Relaxed structures from a DFT study of SiH3SiH2 adsorbed on Si-terminated Mo3Si(110)

They can include metastable forms and reference structures, such as a clean host or a free molecule. Learned potentials proposed many of the starting structures, and made any amorphous part.

A slab (H5Mo48Si26), relaxed in rev-vdW-DF2 with the first 32 atoms held:
79
Lattice="11.9807 0 0 -3.9936 11.2955 0 0 0 22.5" pbc="T T F"
Si 5.99 0 6
Si 9.984 1.412 6
Si 1.997 2.824 6
Si 5.99 4.236 6
Si -1.997 5.648 6
Si 1.997 7.06 6
Si 5.99 8.472 6
Si -1.997 9.884 6
Mo 0.499 0.706 6.865
Mo 3.494 0.706 6.865
Mo -0.499 3.53 6.865
Mo 8.486 3.53 6.865
Mo 4.493 6.354 6.865
Mo 7.488 6.354 6.865
Mo 0.499 9.178 6.865
Mo 3.494 9.178 6.865
Mo 7.987 0.706 7.729
Mo 5.99 2.118 7.729
Mo 3.994 3.53 7.729
Mo 1.997 4.942 7.729
Mo 0 6.354 7.729
Mo -1.997 7.766 7.729
Mo 7.987 9.178 7.729
Mo 5.99 10.589 7.729
Mo 1.498 2.118 8.594
Mo 10.483 2.118 8.594
Mo 6.489 4.942 8.594
Mo 9.485 4.942 8.594
Mo 2.496 7.766 8.594
Mo 5.491 7.766 8.594
Mo -1.498 10.589 8.594
Mo 1.498 10.589 8.594
Si 11.977 0.005 9.436
Si 4 1.39 9.44
Si 7.988 2.81 9.436
Si 0 4.235 9.408
Si 4.003 5.651 9.428
Si 7.967 7.053 9.439
Si -0.003 8.479 9.426
Si 3.981 9.874 9.444
Mo 9.432 0.623 10.325
Mo 5.464 3.421 10.319
Mo 2.569 3.614 10.317
Mo 1.437 6.265 10.316
Mo -1.438 6.447 10.314
Mo -2.594 9.114 10.32
Mo 6.507 9.289 10.33
Mo 6.58 0.755 10.372
Mo 0.032 2.149 11.13
Mo 10 3.569 11.129
Mo 5.981 6.325 11.148
Mo 1.978 9.141 11.142
Mo -0.044 10.556 11.141
Mo 1.989 0.706 11.16
Mo 7.987 4.936 11.16
Mo 3.974 7.741 11.159
Mo 4.418 2.03 12.074
Mo 0.456 4.881 12.1
Mo 3.549 4.997 12.114
Mo 8.408 7.673 12.084
Mo -0.472 7.832 12.117
Mo 7.621 2.241 12.261
Mo 4.462 10.494 12.274
Mo 7.542 10.719 12.255
Si 10.026 1.461 12.615
Si 2.046 2.89 12.692
Si 5.936 4.154 12.7
Si -1.954 5.719 12.685
Si 1.944 6.987 12.692
Si 6.028 8.465 12.659
Si -2.069 9.803 12.699
Si 1.895 11.262 12.684
H 7.529 2.205 14.09
H 7.641 10.594 14.077
Si 7.545 0.514 14.193
Si 5.978 10.618 14.387
H 9.933 0.584 15.237
H 6.045 9.523 15.417
H 7.3 0.509 15.665

A slab (H5Mo48Si26), relaxed in rev-vdW-DF2 with the first 32 atoms held:
79
Lattice="11.9807 0 0 -3.9936 11.2955 0 0 0 22.5" pbc="T T F"
Si 5.99 0 6
Si 9.984 1.412 6
Si 1.997 2.824 6
Si 5.99 4.236 6
Si -1.997 5.648 6
Si 1.997 7.06 6
Si 5.99 8.472 6
Si -1.997 9.884 6
Mo 0.499 0.706 6.865
Mo 3.494 0.706 6.865
Mo -0.499 3.53 6.865
Mo 8.486 3.53 6.865
Mo 4.493 6.354 6.865
Mo 7.488 6.354 6.865
Mo 0.499 9.178 6.865
Mo 3.494 9.178 6.865
Mo 7.987 0.706 7.729
Mo 5.99 2.118 7.729
Mo 3.994 3.53 7.729
Mo 1.997 4.942 7.729
Mo 0 6.354 7.729
Mo -1.997 7.766 7.729
Mo 7.987 9.178 7.729
Mo 5.99 10.589 7.729
Mo 1.498 2.118 8.594
Mo 10.483 2.118 8.594
Mo 6.489 4.942 8.594
Mo 9.485 4.942 8.594
Mo 2.496 7.766 8.594
Mo 5.491 7.766 8.594
Mo -1.498 10.589 8.594
Mo 1.498 10.589 8.594
Si 0.001 0.013 9.434
Si 4.002 1.412 9.45
Si 7.986 2.829 9.426
Si 0 4.221 9.437
Si 4.008 5.655 9.441
Si 7.981 7.05 9.432
Si 0.004 8.487 9.429
Si 3.984 9.879 9.438
Mo 9.412 0.642 10.319
Mo 6.529 0.788 10.329
Mo 5.459 3.449 10.35
Mo 2.585 3.59 10.313
Mo 1.434 6.269 10.307
Mo -1.435 6.444 10.316
Mo -2.558 9.095 10.32
Mo 6.552 9.266 10.319
Mo 7.997 4.952 11.149
Mo 1.983 9.155 11.144
Mo 1.984 0.683 11.153
Mo -0.001 2.115 11.156
Mo 10.003 3.551 11.152
Mo 6.006 6.379 11.156
Mo 3.992 7.766 11.152
Mo -0.003 10.588 11.164
Mo 0.459 4.886 12.105
Mo 3.53 5.026 12.06
Mo 8.438 7.701 12.105
Mo -0.456 7.83 12.107
Mo 4.436 10.496 12.079
Mo 7.525 10.655 12.119
Mo 7.612 2.265 12.178
Mo 4.388 1.955 12.277
Si 6.071 0.001 12.703
Si 9.952 1.342 12.691
Si 1.978 2.884 12.702
Si 5.918 4.249 12.72
Si -1.949 5.717 12.688
Si 1.947 6.994 12.685
Si 6.035 8.544 12.695
Si -2.047 9.818 12.693
H 7.757 2.143 13.973
Si 6.034 2.224 14.103
H 1.704 2.4 14.409
Si 3.249 1.93 14.57
H 2.993 0.571 15.15
H 6.093 2.151 15.592
H 3.561 2.906 15.665
